Relaxed structures from a DFT study of Sn on In's site next to a vacancy of In in InGaZnO4 (P2/m); Ga and Zn ordered in rows, on the In site with 6 O at a mean 2.19 Å and the In site with 6 O at a mean 2.19 Å

They can include metastable forms, forms that only their symmetry keeps from distorting, and reference structures, such as a clean host or a free molecule. Many lattices were held, and may come from another functional. Learned potentials proposed many of the starting structures, and made any amorphous part.

A supercell with the defect (24 Ga, 22 In, 96 O, 1 Sn and 24 Zn atoms, charge -1, net moment 1 μB), relaxed in HSE06:
167
Lattice="-6.6269 -7.6318 8.5523 -6.6422 7.5823 -8.6074 -3.3892 -9.5682 -8.6349" pbc="T T T"
O -9.983 -1.937 -14.912
Ga -8.362 -2.916 -14.717
O -13.351 -5.823 -12.82
O -6.711 -5.786 -12.778
O -8.362 -2.912 -12.775
O -10.011 -0.059 -12.782
O -10.005 -5.73 -12.698
O -11.661 -2.919 -12.675
O -8.304 2.819 -12.662
In -11.693 -4.849 -11.686
In -8.364 -4.823 -11.666
In -10.014 -1.968 -11.659
In -8.335 0.9 -11.652
In -6.69 -1.956 -11.647
O -11.699 -6.761 -10.678
O -6.715 -3.887 -10.662
O -8.363 -1.017 -10.661
O -8.39 -6.759 -10.581
O -10.024 -3.88 -10.557
Ga -14.997 -6.78 -8.673
Zn -11.681 -6.736 -8.707
Zn -5.037 -6.73 -8.681
Zn -6.685 -3.869 -8.666
Zn -8.33 -1.003 -8.659
Zn -10.089 -9.627 -8.559
Ga -8.387 -6.75 -8.638
Ga -10.026 -3.878 -8.611
Ga -5.018 -0.999 -8.59
Ga -6.676 1.854 -8.584
O -13.388 -7.736 -8.411
O -6.77 -7.717 -8.442
O -8.419 -4.873 -8.444
O -10.052 -1.996 -8.448
O -6.727 3.744 -8.39
O -9.984 -7.671 -8.307
O -11.631 -4.801 -8.313
O -4.966 -4.797 -8.326
O -6.618 -1.923 -8.318
O -8.276 0.938 -8.311
O -13.387 -9.621 -6.452
O -6.746 -9.601 -6.464
O -15.036 -6.774 -6.477
O -8.391 -6.757 -6.473
O -10.032 -3.881 -6.488
O -11.68 -1.031 -6.522
O -5.02 -1.002 -6.491
O -6.678 1.846 -6.47
O -9.969 -9.559 -6.361
O -4.968 -6.679 -6.355
O -3.404 -3.88 -6.45
O -6.614 -3.838 -6.412
O -8.246 -0.96 -6.361
O -9.925 1.888 -6.375
O -8.357 4.704 -6.434
O -11.599 -6.679 -6.343
O -13.249 -3.825 -6.335
O -4.932 4.763 -6.26
Zn -11.703 -10.557 -6.067
Ga -8.338 -10.528 -6.145
Zn -13.321 -7.683 -6.092
Ga -9.993 -7.659 -6.146
Zn -6.686 -7.665 -6.067
Ga -3.358 -7.644 -6.11
Ga -11.629 -4.793 -6.137
Zn -8.33 -4.811 -6.09
Ga -5.008 -4.792 -6.124
Ga -6.629 -1.937 -6.124
Zn -3.331 -1.939 -6.072
Ga -8.288 0.922 -6.099
Zn -4.98 0.924 -6.07
Zn -5.046 -10.517 -6.048
Zn -9.956 -1.931 -6.036
Zn -6.652 3.778 -6.045
O -6.454 -2.022 -4.277
O -8.353 -10.522 -4.214
O -9.994 -7.676 -4.219
O -11.649 -4.803 -4.199
O -5.013 -4.802 -4.199
O -13.231 -1.91 -4.194
O -8.282 1.105 -4.246
O -9.996 -13.398 -4.116
O -11.642 -10.53 -4.089
O -13.287 -7.666 -4.099
O -6.66 -7.643 -4.088
O -8.309 -4.786 -4.126
O -10.234 -1.994 -4.135
O -3.26 -1.938 -4.089
O -11.611 0.815 -4.096
O -4.976 0.928 -4.071
In -4.988 -1.027 -3.172
In -6.677 1.893 -3.155
In -11.666 -12.459 -3.104
In -8.344 -12.455 -3.117
In -9.996 -9.576 -3.087
In -6.688 -9.555 -3.078
In -11.641 -6.709 -3.1
In -8.328 -6.674 -3.097
In -5.026 -6.679 -3.066
In -13.286 -3.864 -3.099
In -9.936 -3.781 -3.079
In -6.714 -3.753 -3.081
In -3.356 -3.842 -3.069
Sn -11.584 -1.008 -3.069
In -9.905 1.767 -3.069
In -1.673 -0.976 -3.038
In -3.333 1.876 -3.047
O -11.687 -14.393 -2.119
O -6.722 -11.484 -2.095
O -8.358 -8.606 -2.096
O -10.014 -5.755 -2.109
O -3.367 -5.745 -2.058
O -5 -2.888 -2.06
O -8.345 -14.359 -2.008
O -9.988 -11.496 -1.993
O -11.639 -8.622 -1.984
O -5.025 -8.594 -1.957
O -13.292 -5.756 -1.98
O -6.661 -5.734 -1.97
O -11.693 -2.828 -2.049
O -8.335 -3.125 -1.876
O -1.671 -2.871 -1.937
O -10.269 0.006 -1.886
O -6.504 0.04 -1.935
O -3.346 -0.038 -1.949
Ga -10.001 -11.503 -0.051
Zn -6.685 -11.472 -0.113
Zn -8.32 -8.602 -0.113
Zn -9.968 -5.747 -0.136
Zn -3.341 -5.729 -0.066
Zn -11.639 -2.907 -0.058
Zn -4.995 -2.88 -0.091
Ga -5.024 -8.606 -0.011
Ga -6.674 -5.739 -0.044
Ga -8.342 -2.925 -0.041
Ga -1.693 -2.871 0.008
Ga -10.015 -0.061 -0.019
Ga -3.352 -0.028 -0.004
O -10.025 -9.618 0.143
O -11.678 -6.74 0.139
O -9.952 -15.284 0.238
O -8.389 -12.481 0.157
O -5.071 -6.715 0.169
O -8.406 -1.033 0.186
O -1.73 -0.984 0.19
O -6.629 -9.54 0.268
O -8.268 -6.664 0.288
O -6.694 -3.871 0.257
O -3.288 -3.785 0.308
O -4.948 -0.944 0.326
O -9.953 -3.835 0.352
O -11.602 -0.988 0.379
O -8.233 -8.572 2.249
O -6.686 -5.779 2.18
O -8.348 -2.911 2.173
O -9.886 -5.729 2.285
O -4.908 -2.833 2.294
Ga -6.618 -9.53 2.446
Zn -8.323 -12.421 2.512
Ga -8.278 -6.692 2.46
Zn -4.98 -6.689 2.509
Ga -9.942 -3.842 2.457
Zn -6.635 -3.831 2.518
Ga -3.304 -3.818 2.488
O -8.287 -6.711 4.413
In -6.616 -5.742 5.515
O -6.598 -7.709 6.501
Zn -6.629 -7.647 8.512
